Relaxed structures from a DFT study of N in place of O at the 180° domain wall on (010) in polar orthorhombic (Pca21) Hf0.5Zr0.5O2

They can include metastable forms and reference structures, such as a clean host or a free molecule. Learned potentials proposed many of the starting structures, and made any amorphous part.

The defect with the wall at one place (Hf28NO111Zr28, charge -1), relaxed in r2SCAN+rVV10:
168
Lattice="5.0629 5.2509 0 -5.0629 5.2509 0 0.001 0.0001 35.2089" pbc="T T T"
O -1.279 1.372 0.226
O -3.826 6.501 0.23
O 1.236 6.501 0.23
O -1.279 6.623 0.226
Hf 0.016 2.801 1.156
Zr -2.517 5.072 1.162
Zr 2.546 5.073 1.162
Hf 0.016 8.052 1.156
O 1.896 3.268 2.111
O -0.626 4.557 2.139
O 1.896 8.519 2.111
O -0.626 9.808 2.138
O -0.615 1.93 2.882
O -3.158 5.898 2.907
O 1.904 5.899 2.907
O -0.615 7.181 2.882
Hf 0.037 0.171 3.863
Hf 0.037 5.422 3.863
Zr -2.494 7.705 3.857
Zr 2.569 7.704 3.857
O -1.219 3.859 4.815
O -3.765 4.013 4.812
O 1.298 4.013 4.812
O -1.219 9.11 4.814
O 1.294 1.387 5.233
O -1.222 6.485 5.23
O 3.841 6.486 5.23
O 1.294 6.638 5.233
Hf 0.038 2.799 6.195
Zr -2.494 5.08 6.203
Zr 2.569 5.08 6.203
Hf 0.038 8.05 6.195
O 1.905 3.274 7.138
O 1.905 8.525 7.138
O -0.613 4.561 7.162
O -0.613 9.812 7.162
O -0.632 1.934 7.906
O -3.173 5.9 7.934
O 1.89 5.9 7.934
O -0.632 7.184 7.906
Hf 0.012 0.181 8.902
Hf 0.012 5.432 8.901
Zr -2.522 7.705 8.899
Zr 2.542 7.704 8.898
O 1.23 3.881 9.816
O -1.286 4.006 9.818
O 3.777 4.007 9.818
O 1.23 9.131 9.815
O 1.26 1.374 10.262
O -1.254 6.513 10.264
O 3.808 6.513 10.265
O 1.261 6.625 10.261
Hf -0.03 2.81 11.217
Zr -2.558 5.079 11.225
Zr 2.503 5.08 11.226
Hf -0.029 8.06 11.215
O -1.909 3.273 12.149
O 3.158 3.275 12.146
O 0.615 4.568 12.174
O 0.617 9.816 12.174
O 0.617 1.932 12.914
O -1.899 5.912 12.938
O 3.16 5.911 12.941
O 0.617 7.184 12.916
Hf -0.037 0.176 13.92
Hf -0.035 5.432 13.925
Zr -2.565 7.713 13.917
Zr 2.489 7.714 13.925
O 1.214 3.863 14.849
O -1.309 4.029 14.85
O 3.76 4.027 14.852
O 1.207 9.113 14.863
O -1.284 1.397 15.268
O -3.829 6.484 15.254
O 1.231 6.489 15.269
O -1.284 6.652 15.264
Hf -0.028 2.803 16.242
Zr -2.565 5.091 16.272
Zr 2.503 5.081 16.277
Hf -0.044 8.062 16.271
O -1.865 3.294 17.196
O 0.643 4.554 17.215
O -1.878 8.55 17.199
O 0.674 9.792 17.248
O 0.665 1.909 17.892
O 0.671 7.167 17.937
O -1.83 5.929 17.95
O 3.195 5.932 17.968
Hf -0.005 5.427 18.949
Zr 2.517 7.715 18.94
Hf 0.003 0.196 18.987
Zr -2.572 7.677 19
O 1.244 3.908 19.886
O -1.271 4.009 19.886
O 3.793 4.016 19.933
O 1.238 9.087 19.918
O -1.31 1.393 20.317
N -3.816 6.503 20.318
O 1.247 6.491 20.318
O -1.227 6.633 20.313
Hf 0.009 2.768 21.247
Zr -2.566 5.118 21.242
Zr 2.517 5.084 21.277
Hf -0.004 8.048 21.281
O -1.865 3.263 22.256
O 0.682 4.522 22.288
O -1.854 8.531 22.262
O 0.66 9.768 22.313
O 0.628 1.924 23.026
O -1.867 5.908 23.017
O 3.194 5.894 23.025
O 0.654 7.151 22.993
Zr 2.511 7.708 23.94
Hf -0.028 0.163 23.974
Hf -0.031 5.406 23.958
Zr -2.566 7.696 23.954
O 1.236 3.843 24.967
O -1.279 4.014 24.963
O 3.781 4.011 24.961
O 1.239 9.091 24.967
O -1.3 1.392 25.367
O -3.843 6.464 25.371
O 1.212 6.46 25.359
O -1.3 6.641 25.361
Hf -0.028 2.782 26.303
Zr -2.558 5.075 26.31
Zr 2.5 5.08 26.305
Hf -0.027 8.031 26.299
O -1.862 3.287 27.307
O 0.655 4.523 27.334
O -1.863 8.537 27.305
O 0.656 9.773 27.333
O 0.642 1.907 28.029
O 0.644 7.157 28.026
O -1.877 5.906 28.054
O 3.185 5.905 28.054
Hf -0.039 0.16 29.006
Hf -0.038 5.412 29.008
Zr -2.571 7.702 28.997
Zr 2.493 7.7 28.999
O 1.222 3.846 29.994
O -1.294 4.013 29.991
O 3.769 4.014 29.991
O 1.222 9.096 29.993
O -1.307 1.388 30.399
O -3.854 6.471 30.397
O 1.209 6.472 30.397
O -1.307 6.639 30.399
Hf -0.043 2.789 31.344
Zr -2.574 5.077 31.349
Hf -0.043 8.041 31.344
Zr 2.489 5.076 31.35
O -1.905 3.272 32.314
O 0.612 4.548 32.339
O -1.905 8.523 32.315
O 0.612 9.799 32.339
O 0.621 1.929 33.079
O -1.902 5.891 33.106
O 3.161 5.891 33.106
O 0.621 7.179 33.078
Zr -2.555 7.696 34.044
Zr 2.509 7.697 34.044
Hf -0.025 0.174 34.05
Hf -0.025 5.425 34.05
O -1.247 3.878 34.99
O -3.795 3.995 34.992
O 1.268 3.995 34.992
O -1.247 9.129 34.99

The defect with the wall at one place (Hf28NO111Zr28, charge -1), relaxed in r2SCAN+rVV10:
168
Lattice="5.0629 5.2509 0 -5.0629 5.2509 0 0.001 0.0001 35.2089" pbc="T T T"
O -1.2 1.363 0.21
O -3.747 6.502 0.213
O 1.316 6.502 0.213
O -1.2 6.614 0.211
Hf 0.089 2.797 1.167
Zr -2.442 5.066 1.175
Zr 2.62 5.067 1.172
Hf 0.091 8.047 1.167
O -3.094 3.259 2.096
O 1.967 3.261 2.095
O -0.552 4.554 2.125
O -0.557 9.802 2.124
O -0.558 1.916 2.862
O -3.1 5.895 2.888
O 1.963 5.894 2.89
O -0.553 7.168 2.866
Hf 0.095 0.162 3.87
Hf 0.104 5.412 3.877
Zr -2.432 7.7 3.865
Zr 2.628 7.694 3.871
O -1.146 3.841 4.801
O -3.7 4.008 4.796
O 1.37 4.009 4.809
O -1.152 9.094 4.806
O -1.171 1.216 5.209
O -1.17 6.471 5.213
O -3.719 6.638 5.206
O 1.347 6.63 5.221
Hf 0.094 2.784 6.211
Zr -2.442 5.072 6.2
Zr 2.637 5.061 6.232
Hf 0.09 8.04 6.217
O -3.126 3.271 7.136
O 1.906 3.287 7.171
O -0.597 4.532 7.176
O -0.585 9.78 7.178
O -0.631 1.895 7.871
O -3.155 5.911 7.865
O 1.911 5.91 7.917
O -0.593 7.145 7.886
Hf 0.098 0.198 8.948
Hf 0.076 5.413 8.896
Zr -2.476 7.676 8.938
Zr 2.599 7.701 8.891
O -1.185 3.864 9.84
O -3.732 3.966 9.826
O 1.338 4.04 9.871
O -1.187 9.114 9.884
O -1.142 6.482 10.265
O 3.84 6.495 10.262
N -3.72 6.621 10.269
O 1.335 6.636 10.272
Hf 0.092 2.772 11.193
Zr -2.485 5.115 11.198
Zr 2.599 5.084 11.236
Hf 0.076 8.047 11.219
O -3.163 3.308 12.21
O 1.92 3.316 12.238
O -0.589 4.559 12.235
O -0.601 9.8 12.24
O -0.591 1.924 12.939
O -0.59 7.186 12.947
O -3.11 5.911 13.003
O 1.931 5.932 12.972
Hf 0.097 0.182 13.914
Hf 0.085 5.423 13.901
Zr -2.441 7.713 13.914
Zr 2.625 7.726 13.899
O -1.174 3.86 14.915
O -3.72 4.031 14.915
O 1.341 4.035 14.915
O -1.171 9.114 14.913
O -1.153 1.234 15.308
O 1.358 1.41 15.325
O -1.152 6.483 15.315
O 1.367 6.667 15.311
Hf 0.09 2.804 16.256
Zr -2.44 5.096 16.259
Zr 2.623 5.1 16.254
Hf 0.093 8.05 16.251
O -3.135 3.305 17.258
O 1.927 3.307 17.257
O -0.595 4.542 17.284
O -0.592 9.794 17.281
O -0.58 1.923 17.979
O -3.121 5.922 18.006
O 1.94 5.923 18.003
O -0.578 7.176 17.979
Zr -2.43 7.717 18.948
Zr 2.633 7.716 18.949
Hf 0.102 0.175 18.957
Hf 0.102 5.428 18.958
O -1.159 3.859 19.944
O -3.706 4.027 19.941
O 1.357 4.027 19.941
O -1.159 9.11 19.944
O -1.146 1.233 20.347
O -1.146 6.485 20.348
O -3.693 6.653 20.349
O 1.37 6.652 20.35
Hf 0.105 2.801 21.295
Zr -2.426 5.088 21.3
Zr 2.637 5.088 21.3
Hf 0.105 8.052 21.296
O -3.094 3.282 22.265
O 1.969 3.282 22.265
O -0.551 4.558 22.29
O -0.551 9.809 22.29
O -0.557 1.937 23.029
O -0.557 7.188 23.029
O -3.099 5.9 23.056
O 1.964 5.9 23.056
Hf 0.087 0.181 24.002
Hf 0.087 5.432 24.001
Zr -2.446 7.704 23.994
Zr 2.617 7.704 23.994
O 1.31 3.883 24.939
O -1.205 4 24.943
O 3.857 4 24.943
O 1.31 9.134 24.939
O -1.175 1.255 25.388
O -1.175 6.506 25.388
O -3.722 6.628 25.386
O 1.341 6.628 25.386
Hf 0.045 2.805 26.316
Zr -2.484 5.076 26.321
Zr 2.579 5.076 26.321
Hf 0.045 8.056 26.316
O -1.834 3.27 27.27
O -4.375 4.559 27.298
O 0.688 4.559 27.298
O -1.834 8.521 27.27
O 0.676 1.93 28.041
O 0.676 7.181 28.041
O -1.842 5.899 28.065
O 3.221 5.899 28.065
Hf 0.025 0.17 29.023
Hf 0.025 5.421 29.023
Zr -2.507 7.704 29.015
Zr 2.556 7.704 29.015
O 1.28 3.856 29.973
O -1.236 4.011 29.971
O 3.827 4.011 29.971
O 1.28 9.107 29.973
O -1.232 1.384 30.391
O -3.778 6.482 30.389
O 1.285 6.483 30.388
O -1.232 6.635 30.391
Hf 0.024 2.794 31.354
Zr -2.507 5.075 31.361
Zr 2.556 5.075 31.361
Hf 0.024 8.046 31.354
O -1.843 3.268 32.296
O -4.387 4.555 32.321
O 0.675 4.555 32.321
O -1.844 8.519 32.296
O 0.694 1.926 33.064
O -1.828 5.892 33.092
O 3.235 5.893 33.092
O 0.694 7.177 33.064
Hf 0.051 0.172 34.061
Hf 0.05 5.423 34.061
Zr -2.479 7.695 34.056
Zr 2.583 7.696 34.055
O -1.168 3.87 34.973
O -3.715 3.996 34.977
O 1.348 3.996 34.976
O -1.168 9.121 34.973

The defect with the wall at one place (Hf28NO111Zr28, charge -1), relaxed in r2SCAN+rVV10:
168
Lattice="5.0629 5.2509 0 -5.0629 5.2509 0 0.001 0.0001 35.2089" pbc="T T T"
O -1.265 1.374 0.22
O -3.813 6.507 0.223
O 1.25 6.507 0.223
O -1.265 6.625 0.22
Hf 0.028 2.806 1.162
Zr -2.506 5.076 1.169
Zr 2.558 5.076 1.169
Hf 0.028 8.057 1.163
O 1.908 3.27 2.103
O -0.614 4.562 2.132
O 1.908 8.521 2.103
O -0.613 9.814 2.131
O -0.608 1.931 2.874
O -3.152 5.904 2.899
O 1.911 5.904 2.899
O -0.608 7.182 2.874
Hf 0.045 0.174 3.869
Hf 0.045 5.425 3.869
Zr -2.487 7.709 3.864
Zr 2.577 7.709 3.863
O -1.206 3.86 4.807
O -3.752 4.018 4.804
O 1.31 4.018 4.804
O -1.207 9.113 4.805
O 1.298 1.39 5.224
O -1.218 6.489 5.221
O 3.844 6.49 5.223
O 1.298 6.641 5.225
Hf 0.046 2.803 6.202
Zr -2.484 5.082 6.21
Zr 2.577 5.083 6.21
Hf 0.047 8.055 6.199
O -3.151 3.276 7.134
O 1.916 3.274 7.128
O -0.602 4.567 7.155
O -0.605 9.817 7.153
O -0.631 1.935 7.9
O -3.17 5.905 7.923
O 1.893 5.906 7.927
O -0.628 7.185 7.896
Hf 0.016 0.183 8.905
Hf 0.018 5.438 8.909
Zr -2.513 7.708 8.901
Zr 2.541 7.707 8.909
O 1.236 3.883 9.801
O -1.286 4.013 9.806
O 3.784 4.009 9.807
O 1.231 9.136 9.814
O 1.266 1.373 10.247
O -1.252 6.518 10.257
O 3.811 6.513 10.262
O 1.261 6.629 10.261
Hf -0.021 2.811 11.205
Zr -2.553 5.083 11.231
Zr 2.514 5.068 11.24
Hf -0.032 8.071 11.233
O -1.895 3.273 12.136
O 3.158 3.276 12.138
O 0.617 4.572 12.156
O 0.646 9.812 12.19
O 0.622 1.93 12.883
O -1.864 5.911 12.934
O 0.634 7.186 12.924
O 3.156 5.912 12.954
Hf -0.013 5.43 13.912
Zr 2.508 7.711 13.906
Hf -0.008 0.199 13.953
Zr -2.581 7.672 13.966
O 1.238 3.913 14.844
O -1.276 4.003 14.844
O 3.787 4.009 14.892
O 1.233 9.091 14.876
O -1.315 1.389 15.286
N -3.82 6.504 15.284
O 1.243 6.494 15.287
O -1.232 6.627 15.281
Hf 0.004 2.77 16.208
Zr -2.569 5.117 16.204
Zr 2.511 5.083 16.24
Hf -0.008 8.05 16.242
O -1.872 3.264 17.217
O 0.676 4.523 17.247
O -1.862 8.53 17.223
O 0.652 9.77 17.274
O 0.619 1.926 17.989
O -1.875 5.906 17.98
O 3.185 5.892 17.99
O 0.646 7.153 17.956
Hf -0.034 0.165 18.936
Hf -0.036 5.408 18.921
Zr -2.572 7.697 18.917
Zr 2.505 7.71 18.904
O 1.231 3.844 19.93
O -1.284 4.016 19.925
O 3.776 4.012 19.925
O 1.233 9.093 19.93
O -1.305 1.394 20.329
O -3.848 6.464 20.334
O 1.208 6.46 20.321
O -1.305 6.643 20.323
Hf -0.032 2.783 21.267
Zr -2.562 5.077 21.273
Zr 2.497 5.082 21.269
Hf -0.031 8.031 21.263
O -1.861 3.29 22.273
O 0.656 4.522 22.299
O -1.863 8.541 22.271
O 0.657 9.772 22.298
O 0.642 1.907 22.99
O -1.877 5.909 23.015
O 3.184 5.908 23.015
O 0.644 7.157 22.987
Hf -0.042 0.16 23.969
Hf -0.041 5.412 23.97
Zr -2.573 7.705 23.961
Zr 2.489 7.703 23.962
O 1.22 3.842 24.964
O -1.297 4.02 24.961
O 3.766 4.021 24.962
O 1.22 9.092 24.964
O -1.31 1.397 25.358
O -3.857 6.465 25.356
O 1.207 6.465 25.357
O -1.309 6.649 25.358
Hf -0.04 2.786 26.311
Zr -2.572 5.082 26.318
Zr 2.491 5.081 26.318
Hf -0.04 8.037 26.312
O -1.874 3.29 27.303
O 0.646 4.529 27.329
O -1.874 8.541 27.303
O 0.645 9.78 27.329
O 0.642 1.909 28.022
O -1.878 5.913 28.048
O 3.185 5.913 28.048
O 0.642 7.16 28.022
Hf -0.04 0.165 29.016
Hf -0.04 5.415 29.016
Zr -2.572 7.706 29.009
Zr 2.491 7.706 29.009
O 1.218 3.849 29.989
O -1.299 4.019 29.986
O 3.764 4.019 29.986
O 1.218 9.1 29.988
O -1.303 1.392 30.394
O -3.85 6.476 30.392
O 1.213 6.476 30.392
O -1.303 6.643 30.394
Hf -0.042 2.795 31.353
Zr -2.574 5.08 31.359
Zr 2.489 5.08 31.359
Hf -0.042 8.045 31.352
O -1.904 3.274 32.309
O 3.159 3.274 32.309
O 0.614 4.554 32.333
O 0.614 9.805 32.333
O 0.63 1.931 33.072
O -1.892 5.897 33.1
O 3.171 5.897 33.1
O 0.63 7.182 33.072
Hf -0.015 0.178 34.058
Hf -0.015 5.429 34.058
Zr -2.544 7.701 34.053
Zr 2.518 7.701 34.053
O -1.234 3.88 34.983
O -3.782 4.001 34.985
O 1.281 4.001 34.986
O -1.235 9.131 34.983

The defect with the wall at one place (Hf28NO111Zr28, charge -1), relaxed in r2SCAN+rVV10:
168
Lattice="5.0629 5.2509 0 -5.0629 5.2509 0 0.001 0.0001 35.2089" pbc="T T T"
O -1.261 1.371 0.22
O -3.808 6.504 0.223
O 1.255 6.504 0.223
O -1.261 6.622 0.22
Hf 0.033 2.802 1.163
Zr -2.5 5.072 1.169
Zr 2.563 5.072 1.169
Hf 0.033 8.053 1.163
O -3.151 3.267 2.105
O 1.912 3.267 2.105
O -0.61 4.557 2.133
O -0.61 9.808 2.133
O -0.601 1.925 2.873
O -3.145 5.9 2.898
O 1.917 5.901 2.897
O -0.601 7.176 2.873
Hf 0.056 0.167 3.869
Hf 0.055 5.418 3.868
Zr -2.476 7.705 3.863
Zr 2.587 7.705 3.862
O -1.194 3.85 4.813
O -3.741 4.017 4.811
O 1.322 4.017 4.81
O -1.194 9.101 4.813
O 1.308 1.391 5.221
O -1.208 6.476 5.218
O 3.855 6.476 5.217
O 1.309 6.642 5.221
Hf 0.054 2.792 6.205
Zr -2.475 5.079 6.214
Zr 2.586 5.08 6.212
Hf 0.056 8.042 6.205
O -3.164 3.283 7.155
O 1.897 3.285 7.153
O -0.62 4.541 7.181
O -0.624 9.789 7.18
O -0.639 1.903 7.877
O -3.18 5.918 7.904
O 1.884 5.917 7.907
O -0.634 7.155 7.88
Hf 0.043 0.165 8.907
Hf 0.05 5.415 8.913
Zr -2.484 7.71 8.902
Zr 2.577 7.703 8.908
O -1.194 3.846 9.838
O -3.746 4.018 9.836
O 1.323 4.019 9.843
O -1.198 9.099 9.842
O 1.299 1.393 10.241
O -1.216 6.482 10.249
O 3.847 6.477 10.246
O 1.301 6.637 10.257
Hf 0.055 2.797 11.246
Zr -2.483 5.079 11.238
Zr 2.594 5.067 11.266
Hf 0.049 8.053 11.253
O -3.152 3.272 12.167
O 1.887 3.282 12.186
O -0.614 4.558 12.191
O -0.607 9.804 12.196
O -0.658 1.922 12.925
O -3.179 5.912 12.916
O -0.624 7.169 12.938
O 1.888 5.91 12.967
Hf 0.026 5.434 13.931
Zr 2.548 7.704 13.934
Hf 0.045 0.218 13.979
Zr -2.528 7.686 13.976
O -1.268 4.002 14.848
O 1.255 3.936 14.862
O 3.804 4.01 14.893
O 1.247 9.119 14.856
N 1.282 1.376 15.306
O -1.194 6.514 15.318
O 3.786 6.523 15.311
O 1.28 6.626 15.315
Hf 0.004 2.792 16.216
Zr -2.569 5.128 16.211
Zr 2.517 5.079 16.247
Hf -0.004 8.066 16.242
O -1.91 3.258 17.199
O 0.652 4.547 17.246
O -1.878 8.527 17.216
O 0.625 9.798 17.253
O 0.591 1.949 18.011
O -1.907 5.901 18.005
O 3.156 5.891 18.014
O 0.613 7.179 17.98
Hf -0.043 0.177 18.94
Hf -0.046 5.422 18.929
Zr -2.58 7.704 18.924
Zr 2.495 7.714 18.908
O 1.226 3.858 19.931
O -1.29 4.017 19.923
O 3.771 4.015 19.925
O 1.226 9.108 19.925
O -1.308 1.397 20.337
O -3.852 6.476 20.34
O 1.204 6.474 20.329
O -1.31 6.648 20.332
Hf -0.036 2.791 21.268
Zr -2.567 5.083 21.273
Zr 2.493 5.088 21.27
Hf -0.035 8.041 21.264
O -1.87 3.296 22.272
O 0.648 4.53 22.299
O -1.869 8.547 22.271
O 0.651 9.78 22.298
O 0.634 1.915 22.994
O -1.885 5.913 23.018
O 3.177 5.912 23.019
O 0.636 7.165 22.991
Hf -0.046 0.166 23.97
Hf -0.046 5.418 23.971
Zr -2.577 7.71 23.962
Zr 2.486 7.708 23.963
O 1.217 3.847 24.964
O -1.3 4.024 24.961
O 3.763 4.024 24.962
O 1.217 9.098 24.964
O -1.312 1.401 25.36
O -3.859 6.47 25.358
O 1.204 6.47 25.358
O -1.312 6.653 25.36
Hf -0.042 2.789 26.312
Zr -2.575 5.085 26.318
Zr 2.489 5.085 26.318
Hf -0.042 8.041 26.312
O -1.877 3.293 27.302
O 0.643 4.533 27.329
O -1.877 8.544 27.303
O 0.643 9.784 27.329
O 0.64 1.912 28.023
O -1.88 5.914 28.05
O 3.183 5.914 28.05
O 0.64 7.163 28.023
Hf -0.04 0.166 29.016
Hf -0.04 5.417 29.016
Zr -2.572 7.707 29.009
Zr 2.491 7.708 29.009
O 1.218 3.85 29.988
O -1.298 4.019 29.986
O 3.765 4.019 29.986
O 1.218 9.101 29.988
O -1.302 1.393 30.394
O -3.849 6.477 30.392
O 1.214 6.477 30.392
O -1.302 6.643 30.395
Hf -0.041 2.794 31.353
Zr -2.572 5.08 31.36
Zr 2.491 5.08 31.36
Hf -0.04 8.045 31.353
O -1.902 3.273 32.309
O 0.616 4.554 32.333
O -1.903 8.524 32.309
O 0.616 9.805 32.333
O 0.633 1.93 33.072
O -1.889 5.895 33.101
O 3.174 5.895 33.101
O 0.633 7.181 33.072
Hf -0.011 0.176 34.058
Hf -0.011 5.427 34.058
Zr -2.54 7.699 34.053
Zr 2.523 7.699 34.053
O -1.229 3.877 34.983
O -3.777 3.998 34.986
O 1.286 3.999 34.986
O -1.23 9.128 34.983

The defect with the wall at one place (Hf28NO111Zr28, charge -1), relaxed in r2SCAN+rVV10:
168
Lattice="5.0629 5.2509 0 -5.0629 5.2509 0 0.001 0.0001 35.2089" pbc="T T T"
O -1.208 1.369 0.216
O -3.755 6.503 0.218
O 1.308 6.503 0.218
O -1.208 6.62 0.216
Hf 0.086 2.799 1.159
Zr -2.448 5.07 1.165
Zr 2.615 5.07 1.165
Hf 0.086 8.05 1.159
O -3.099 3.264 2.102
O 1.964 3.264 2.102
O -0.559 4.553 2.13
O -0.559 9.804 2.13
O -0.55 1.921 2.869
O -3.095 5.896 2.894
O 1.968 5.897 2.894
O -0.55 7.172 2.869
Hf 0.107 0.162 3.866
Hf 0.106 5.414 3.865
Zr -2.425 7.701 3.86
Zr 2.638 7.701 3.859
O -1.143 3.844 4.811
O -3.691 4.012 4.809
O 1.372 4.013 4.808
O -1.144 9.096 4.811
O -1.158 1.219 5.214
O -1.158 6.47 5.215
O -3.704 6.638 5.218
O 1.359 6.637 5.218
Hf 0.103 2.785 6.203
Zr -2.426 5.073 6.212
Zr 2.635 5.074 6.209
Hf 0.105 8.035 6.204
O -3.117 3.278 7.155
O 1.943 3.28 7.154
O -0.574 4.533 7.181
O -0.579 9.781 7.181
O -0.592 1.895 7.873
O -3.133 5.912 7.9
O 1.931 5.911 7.903
O -0.587 7.147 7.877
Hf 0.093 0.157 8.905
Hf 0.101 5.406 8.912
Zr -2.434 7.703 8.899
Zr 2.626 7.697 8.906
O -1.143 3.833 9.843
O -3.697 4.015 9.838
O -1.149 9.086 9.847
O 1.373 4.016 9.85
O -1.168 1.212 10.242
O -1.168 6.467 10.245
O -3.716 6.642 10.237
O 1.349 6.634 10.252
Hf 0.099 2.783 11.25
Zr -2.438 5.072 11.239
Zr 2.642 5.061 11.271
Hf 0.094 8.04 11.255
O -3.121 3.27 12.175
O 1.911 3.286 12.208
O -0.592 4.533 12.214
O -0.581 9.781 12.216
O -0.628 1.894 12.909
O -3.153 5.912 12.902
O -0.59 7.143 12.924
O 1.914 5.911 12.954
Hf 0.081 5.415 13.934
Zr 2.603 7.7 13.93
Hf 0.102 0.198 13.986
Zr -2.471 7.675 13.976
O -1.181 3.869 14.873
O -3.728 3.963 14.858
O 1.343 4.036 14.902
O -1.182 9.118 14.916
O -1.135 6.49 15.305
O 3.847 6.502 15.305
N -3.712 6.616 15.309
O 1.342 6.629 15.314
Hf 0.102 2.775 16.228
Zr -2.475 5.112 16.232
Zr 2.608 5.08 16.269
Hf 0.087 8.053 16.254
O -3.122 3.289 17.22
O 1.964 3.298 17.25
O -0.541 4.582 17.243
O -0.558 9.82 17.25
O -0.561 1.945 17.996
O 1.964 5.911 18.033
O -0.559 7.207 18.005
O -3.081 5.891 18.06
Hf 0.08 5.432 18.936
Zr 2.615 7.717 18.936
Hf 0.089 0.194 18.95
Zr -2.449 7.704 18.951
O -3.752 3.895 19.912
O 1.31 3.895 19.913
O -1.204 4.002 19.913
O 3.861 4.008 19.912
O -1.173 1.264 20.357
O 1.339 1.388 20.369
O -1.172 6.51 20.364
O 1.345 6.642 20.357
Hf 0.043 2.815 21.267
Zr -2.485 5.086 21.267
Zr 2.576 5.09 21.263
Hf 0.046 8.062 21.262
O -1.83 3.286 22.246
O -1.832 8.535 22.242
O -4.37 4.561 22.273
O 0.692 4.563 22.274
O 0.665 1.944 23.016
O -1.853 5.905 23.037
O 3.211 5.905 23.035
O 0.666 7.193 23.013
Hf 0.013 0.179 23.969
Hf 0.012 5.43 23.97
Zr -2.518 7.713 23.959
Zr 2.544 7.712 23.961
O 1.277 3.862 24.954
O -1.239 4.023 24.951
O 3.824 4.023 24.951
O 1.277 9.112 24.954
O -1.251 1.402 25.361
O -3.796 6.482 25.359
O 1.266 6.482 25.359
O -1.25 6.653 25.361
Hf 0.019 2.797 26.306
Zr -2.514 5.089 26.311
Zr 2.549 5.089 26.311
Hf 0.019 8.048 26.306
O -1.821 3.296 27.295
O -4.363 4.539 27.321
O 0.7 4.539 27.321
O -1.821 8.547 27.295
O 0.694 1.918 28.02
O -1.826 5.916 28.046
O 3.237 5.916 28.046
O 0.694 7.169 28.02
Hf 0.016 0.17 29.011
Hf 0.016 5.421 29.011
Zr -2.515 7.71 29.003
Zr 2.548 7.71 29.003
O 1.274 3.853 29.983
O -1.242 4.021 29.98
O 3.821 4.021 29.98
O 1.274 9.104 29.983
O -1.246 1.394 30.389
O -3.793 6.48 30.387
O 1.27 6.48 30.387
O -1.246 6.645 30.39
Hf 0.015 2.795 31.348
Hf 0.015 8.046 31.348
Zr -2.517 5.081 31.354
Zr 2.546 5.081 31.354
O -1.848 3.274 32.303
O 0.672 4.554 32.328
O -1.848 8.525 32.303
O 0.672 9.805 32.328
O 0.687 1.929 33.068
O -1.835 5.895 33.096
O 3.228 5.895 33.096
O 0.687 7.18 33.068
Zr -2.487 7.698 34.048
Zr 2.576 7.698 34.048
Hf 0.043 0.175 34.054
Hf 0.043 5.426 34.054
O -1.176 3.875 34.979
O -3.724 3.997 34.982
O 1.339 3.997 34.982
O -1.176 9.126 34.979
